Relaxed surfaces of Mo2GaC (P63/mmc)

Miller indices refer to the conventional cell with roughly a = 3.0 Å, c = 13.1 Å. A slab's termination, or an adsorbate's site, needn't be the most stable one. Unless it was free, the lattice is the bulk crystal's, which may come from another functional.

A (10-10) slab (8 C, 8 Ga and 16 Mo atoms), relaxed in RPBE:
32
Lattice="3.0832 0 0 0 13.2691 0 0 0 26.1507" pbc="T T F"
Ga 1.542 3.317 7.425
Mo 0 1.277 8.44
Mo 0 5.357 8.44
C 1.542 6.668 8.936
C 1.542 13.235 8.936
Mo 0 7.723 9.944
Mo 0 12.18 9.944
Ga 0 3.317 10.085
Ga 1.542 9.952 10.616
Mo 1.542 1.133 10.883
Mo 1.542 5.501 10.883
C 0 6.71 11.719
C 0 13.193 11.719
Ga 1.542 3.317 12.653
Mo 1.542 7.831 12.673
Mo 1.542 12.073 12.673
Mo 0 1.196 13.478
Mo 0 5.438 13.478
Ga 0 9.952 13.498
C 1.542 0.076 14.432
C 1.542 6.559 14.432
Mo 0 7.768 15.267
Mo 0 12.136 15.267
Ga 0 3.317 15.535
Ga 1.542 9.952 16.065
Mo 1.542 1.089 16.207
Mo 1.542 5.546 16.207
C 0 0.034 17.215
C 0 6.601 17.215
Mo 1.542 7.912 17.71
Mo 1.542 11.992 17.71
Ga 0 9.952 18.725

A (10-10) slab with N added as an adsorbate (16 C, 16 Ga, 32 Mo and 1 N atoms), relaxed in RPBE with the first 32 atoms held:
65
Lattice="6.1665 0 0 0 13.2691 0 0 0 26.1507" pbc="T T F"
Ga 1.542 3.317 6.175
Ga 4.625 3.317 6.175
Mo 0 1.277 7.19
Mo 3.083 1.277 7.19
Mo 0 5.357 7.19
Mo 3.083 5.357 7.19
C 1.542 6.668 7.686
C 4.625 6.668 7.686
C 1.542 13.235 7.686
C 4.625 13.235 7.686
Mo 0 7.723 8.694
Mo 3.083 7.723 8.694
Mo 0 12.18 8.694
Mo 3.083 12.18 8.694
Ga 0 3.317 8.835
Ga 3.083 3.317 8.835
Ga 1.542 9.952 9.366
Ga 4.625 9.952 9.366
Mo 1.542 1.133 9.633
Mo 4.625 1.133 9.633
Mo 1.542 5.501 9.633
Mo 4.625 5.501 9.633
C 0 6.71 10.469
C 3.083 6.71 10.469
C 0 13.193 10.469
C 3.083 13.193 10.469
Ga 1.542 3.317 11.403
Ga 4.625 3.317 11.403
Mo 1.542 7.831 11.423
Mo 4.625 7.831 11.423
Mo 1.542 12.073 11.423
Mo 4.625 12.073 11.423
Mo 0 1.187 12.23
Mo 3.083 1.184 12.232
Mo 0 5.451 12.226
Mo 3.083 5.452 12.213
Ga 0 9.949 12.284
Ga 3.083 9.953 12.263
C 1.537 0.055 13.181
C 4.63 0.055 13.181
C 1.545 6.577 13.178
C 4.621 6.577 13.178
Mo 0 7.766 14.038
Mo 3.083 7.769 14.048
Mo 0 12.121 14.041
Mo 3.083 12.132 14.037
Ga 0 3.305 14.237
Ga 3.083 3.318 14.223
Mo 1.542 1.117 14.924
Mo 4.624 1.117 14.924
Mo 1.499 5.529 14.94
Mo 4.667 5.529 14.94
Ga 1.569 9.937 14.915
Ga 4.598 9.937 14.915
C 3.083 6.492 15.845
C 0 0.071 15.953
C 3.083 0.087 15.954
C 0 6.553 16.038
Mo 1.617 7.846 16.547
Mo 4.549 7.846 16.547
Mo 1.546 12.06 16.478
Mo 4.62 12.06 16.478
Ga 0 10.003 17.422
N 3.083 8.333 17.844
Ga 3.083 10.264 17.78

A (10-10) slab with N added as an adsorbate (16 C, 16 Ga, 32 Mo and 1 N atoms), relaxed in RPBE with the first 32 atoms held:
65
Lattice="6.1665 0 0 0 13.2691 0 0 0 26.1507" pbc="T T F"
Ga 1.542 3.317 6.175
Ga 4.625 3.317 6.175
Mo 0 1.277 7.19
Mo 3.083 1.277 7.19
Mo 0 5.357 7.19
Mo 3.083 5.357 7.19
C 1.542 6.668 7.686
C 4.625 6.668 7.686
C 1.542 13.235 7.686
C 4.625 13.235 7.686
Mo 0 7.723 8.694
Mo 3.083 7.723 8.694
Mo 0 12.18 8.694
Mo 3.083 12.18 8.694
Ga 0 3.317 8.835
Ga 3.083 3.317 8.835
Ga 1.542 9.952 9.366
Ga 4.625 9.952 9.366
Mo 1.542 1.133 9.633
Mo 4.625 1.133 9.633
Mo 1.542 5.501 9.633
Mo 4.625 5.501 9.633
C 0 6.71 10.469
C 3.083 6.71 10.469
C 0 13.193 10.469
C 3.083 13.193 10.469
Ga 1.542 3.317 11.403
Ga 4.625 3.317 11.403
Mo 1.542 7.831 11.423
Mo 4.625 7.831 11.423
Mo 1.542 12.073 11.423
Mo 4.625 12.073 11.423
Mo 0.023 1.197 12.241
Mo 3.06 1.197 12.241
Mo 0.023 5.438 12.241
Mo 3.061 5.438 12.241
Ga 0 9.952 12.27
Ga 3.084 9.952 12.27
C 1.542 0.091 13.193
C 4.625 0.059 13.164
C 1.542 6.544 13.193
C 4.625 6.575 13.164
Mo 0.018 7.74 14.034
Mo 3.065 7.74 14.034
Mo 0.018 12.163 14.034
Mo 3.065 12.163 14.034
Ga 3.258 3.317 14.106
Ga 5.992 3.317 14.107
Ga 1.542 9.952 14.838
Ga 4.625 9.952 14.829
Mo 4.625 1.07 14.938
Mo 4.625 5.565 14.939
Mo 1.542 1.27 15.012
Mo 1.542 5.365 15.013
N 1.542 3.317 15.308
C 0.022 0.086 15.97
C 3.061 0.086 15.97
C 0.022 6.549 15.971
C 3.062 6.549 15.97
Mo 4.625 7.886 16.446
Mo 4.625 12.018 16.446
Mo 1.542 7.859 16.462
Mo 1.541 12.045 16.462
Ga 0.009 9.952 17.437
Ga 3.075 9.952 17.437

A (10-10) slab with N added as an adsorbate (16 C, 16 Ga, 32 Mo and 1 N atoms), relaxed in RPBE with the first 32 atoms held:
65
Lattice="6.1665 0 0 0 13.2691 0 0 0 26.1507" pbc="T T F"
Ga 1.542 3.317 6.175
Ga 4.625 3.317 6.175
Mo 0 1.277 7.19
Mo 3.083 1.277 7.19
Mo 0 5.357 7.19
Mo 3.083 5.357 7.19
C 1.542 6.668 7.686
C 4.625 6.668 7.686
C 1.542 13.235 7.686
C 4.625 13.235 7.686
Mo 0 7.723 8.694
Mo 3.083 7.723 8.694
Mo 0 12.18 8.694
Mo 3.083 12.18 8.694
Ga 0 3.317 8.835
Ga 3.083 3.317 8.835
Ga 1.542 9.952 9.366
Ga 4.625 9.952 9.366
Mo 1.542 1.133 9.633
Mo 4.625 1.133 9.633
Mo 1.542 5.501 9.633
Mo 4.625 5.501 9.633
C 0 6.71 10.469
C 3.083 6.71 10.469
C 0 13.193 10.469
C 3.083 13.193 10.469
Ga 1.542 3.317 11.403
Ga 4.625 3.317 11.403
Mo 1.542 7.831 11.423
Mo 4.625 7.831 11.423
Mo 1.542 12.073 11.423
Mo 4.625 12.073 11.423
Mo 0.002 1.199 12.225
Mo 3.081 1.199 12.225
Mo 0.007 5.437 12.22
Mo 3.076 5.437 12.22
Ga 3.089 9.956 12.238
Ga 6.161 9.956 12.238
C 4.625 6.55 13.125
C 1.542 0.068 13.177
C 4.625 0.085 13.178
C 1.542 6.59 13.207
Mo 3.126 7.777 14.006
Mo 6.123 7.777 14.006
Mo 3.094 12.142 14.019
Mo 6.156 12.142 14.019
Ga 0.01 3.329 14.266
Ga 3.074 3.329 14.266
Ga 1.542 9.909 14.847
Ga 4.625 9.939 14.838
Mo 1.542 1.095 14.946
Mo 4.625 1.11 14.945
Mo 4.625 5.544 14.921
Mo 1.542 5.587 14.975
C 0 0.053 15.948
C 3.083 0.053 15.948
C 0.01 6.611 15.923
C 3.073 6.611 15.923
Mo 4.625 12.008 16.444
Mo 4.625 7.877 16.472
Mo 1.542 12.004 16.464
Mo 1.542 7.696 17.042
Ga 3.112 9.973 17.443
Ga 6.138 9.973 17.443
N 1.542 7.131 18.619

A (10-10) slab with O added as an adsorbate (16 C, 16 Ga, 32 Mo and 1 O atoms), relaxed in RPBE with the first 32 atoms held:
65
Lattice="6.1665 0 0 0 13.2691 0 0 0 26.1507" pbc="T T F"
Ga 1.542 3.317 6.175
Ga 4.625 3.317 6.175
Mo 0 1.277 7.19
Mo 3.083 1.277 7.19
Mo 0 5.357 7.19
Mo 3.083 5.357 7.19
C 1.542 6.668 7.686
C 4.625 6.668 7.686
C 1.542 13.235 7.686
C 4.625 13.235 7.686
Mo 0 7.723 8.694
Mo 3.083 7.723 8.694
Mo 0 12.18 8.694
Mo 3.083 12.18 8.694
Ga 0 3.317 8.835
Ga 3.083 3.317 8.835
Ga 1.542 9.952 9.366
Ga 4.625 9.952 9.366
Mo 1.542 1.133 9.633
Mo 4.625 1.133 9.633
Mo 1.542 5.501 9.633
Mo 4.625 5.501 9.633
C 0 6.71 10.469
C 3.083 6.71 10.469
C 0 13.193 10.469
C 3.083 13.193 10.469
Ga 1.542 3.317 11.403
Ga 4.625 3.317 11.403
Mo 1.542 7.831 11.423
Mo 4.625 7.831 11.423
Mo 1.542 12.073 11.423
Mo 4.625 12.073 11.423
Mo 0 1.186 12.234
Mo 3.083 1.188 12.232
Mo 0 5.447 12.224
Mo 3.083 5.45 12.218
Ga 3.083 9.948 12.278
Ga 0 9.95 12.262
C 1.547 0.056 13.18
C 4.62 0.056 13.18
C 1.543 6.567 13.185
C 4.623 6.567 13.186
Mo 0 7.757 14.046
Mo 3.083 7.773 14.039
Mo 0 12.132 14.033
Mo 3.083 12.119 14.037
Ga 0 3.315 14.228
Ga 3.083 3.306 14.249
Mo 1.541 1.111 14.927
Mo 4.626 1.111 14.927
Ga 1.51 9.938 14.901
Ga 4.655 9.938 14.901
Mo 1.58 5.537 14.954
Mo 4.586 5.537 14.954
C 0 0.065 15.949
C 0 6.481 15.904
C 3.083 0.063 15.953
C 3.083 6.603 16.019
Mo 1.481 7.847 16.517
Mo 4.684 7.847 16.517
Mo 1.545 12.042 16.479
Mo 4.621 12.042 16.479
Ga 3.083 9.984 17.423
Ga 0 10.296 17.791
O 0 8.384 17.929

A (10-10) slab with O added as an adsorbate (16 C, 16 Ga, 32 Mo and 1 O atoms), relaxed in RPBE with the first 32 atoms held:
65
Lattice="6.1665 0 0 0 13.2691 0 0 0 26.1507" pbc="T T F"
Ga 1.542 3.317 6.175
Ga 4.625 3.317 6.175
Mo 0 1.277 7.19
Mo 3.083 1.277 7.19
Mo 0 5.357 7.19
Mo 3.083 5.357 7.19
C 1.542 6.668 7.686
C 4.625 6.668 7.686
C 1.542 13.235 7.686
C 4.625 13.235 7.686
Mo 0 7.723 8.694
Mo 3.083 7.723 8.694
Mo 0 12.18 8.694
Mo 3.083 12.18 8.694
Ga 0 3.317 8.835
Ga 3.083 3.317 8.835
Ga 1.542 9.952 9.366
Ga 4.625 9.952 9.366
Mo 1.542 1.133 9.633
Mo 4.625 1.133 9.633
Mo 1.542 5.501 9.633
Mo 4.625 5.501 9.633
C 0 6.71 10.469
C 3.083 6.71 10.469
C 0 13.193 10.469
C 3.083 13.193 10.469
Ga 1.542 3.317 11.403
Ga 4.625 3.317 11.403
Mo 1.542 7.831 11.423
Mo 4.625 7.831 11.423
Mo 1.542 12.073 11.423
Mo 4.625 12.073 11.423
Mo 0 1.197 12.226
Mo 3.083 1.197 12.226
Mo 0.007 5.441 12.228
Mo 3.077 5.441 12.228
Ga 3.087 9.954 12.234
Ga 6.163 9.954 12.234
C 4.625 6.548 13.135
C 1.542 0.069 13.175
C 4.625 0.082 13.18
C 1.542 6.598 13.198
Mo 3.125 7.774 14.017
Mo 6.125 7.774 14.017
Mo 3.093 12.14 14.017
Mo 6.156 12.14 14.017
Ga 0.004 3.323 14.261
Ga 3.079 3.323 14.261
Ga 4.625 9.937 14.82
Mo 1.542 1.099 14.943
Mo 4.625 1.103 14.949
Mo 4.625 5.534 14.928
Mo 1.542 5.566 14.944
Ga 1.542 9.908 14.85
C 3.097 0.047 15.95
C 6.153 0.047 15.95
C 0.004 6.598 15.923
C 3.08 6.598 15.923
Mo 4.625 11.963 16.44
Mo 4.625 7.906 16.477
Mo 1.542 12.037 16.457
Mo 1.542 7.525 17.062
Ga 0.102 9.937 17.394
Ga 2.981 9.937 17.394
O 1.542 6.928 18.65

A (10-10) slab (16 C, 16 Ga and 32 Mo atoms), relaxed in RPBE with the first 32 atoms held:
64
Lattice="6.1665 0 0 0 13.2691 0 0 0 26.1507" pbc="T T F"
Ga 1.542 3.317 6.175
Ga 4.625 3.317 6.175
Mo 0 1.277 7.19
Mo 3.083 1.277 7.19
Mo 0 5.357 7.19
Mo 3.083 5.357 7.19
C 1.542 6.668 7.686
C 4.625 6.668 7.686
C 1.542 13.235 7.686
C 4.625 13.235 7.686
Mo 0 7.723 8.694
Mo 3.083 7.723 8.694
Mo 0 12.18 8.694
Mo 3.083 12.18 8.694
Ga 0 3.317 8.835
Ga 3.083 3.317 8.835
Ga 1.542 9.952 9.366
Ga 4.625 9.952 9.366
Mo 1.542 1.133 9.633
Mo 4.625 1.133 9.633
Mo 1.542 5.501 9.633
Mo 4.625 5.501 9.633
C 0 6.71 10.469
C 3.083 6.71 10.469
C 0 13.193 10.469
C 3.083 13.193 10.469
Ga 1.542 3.317 11.403
Ga 4.625 3.317 11.403
Mo 1.542 7.831 11.423
Mo 4.625 7.831 11.423
Mo 1.542 12.073 11.423
Mo 4.625 12.073 11.423
Mo 0 1.201 12.227
Mo 3.083 1.202 12.225
Mo 0 5.441 12.234
Mo 3.083 5.441 12.233
Ga 0 9.954 12.251
Ga 3.083 9.953 12.25
C 1.542 0.08 13.176
C 4.624 0.08 13.176
C 1.542 6.561 13.184
C 4.624 6.561 13.184
Mo 0 7.774 14.02
Mo 3.083 7.774 14.02
Mo 0 12.141 14.018
Mo 3.083 12.142 14.015
Ga 0 3.327 14.282
Ga 3.083 3.326 14.286
Ga 1.54 9.962 14.819
Ga 4.626 9.962 14.819
Mo 1.541 1.097 14.952
Mo 4.625 1.096 14.952
Mo 1.541 5.556 14.963
Mo 4.624 5.556 14.964
C 0 0.043 15.964
C 3.083 0.042 15.959
C 0 6.614 15.971
C 3.083 6.616 15.973
Mo 1.541 7.927 16.466
Mo 4.625 7.927 16.466
Mo 1.543 12.001 16.459
Mo 4.624 12.001 16.459
Ga 0 9.965 17.477
Ga 3.083 9.969 17.482
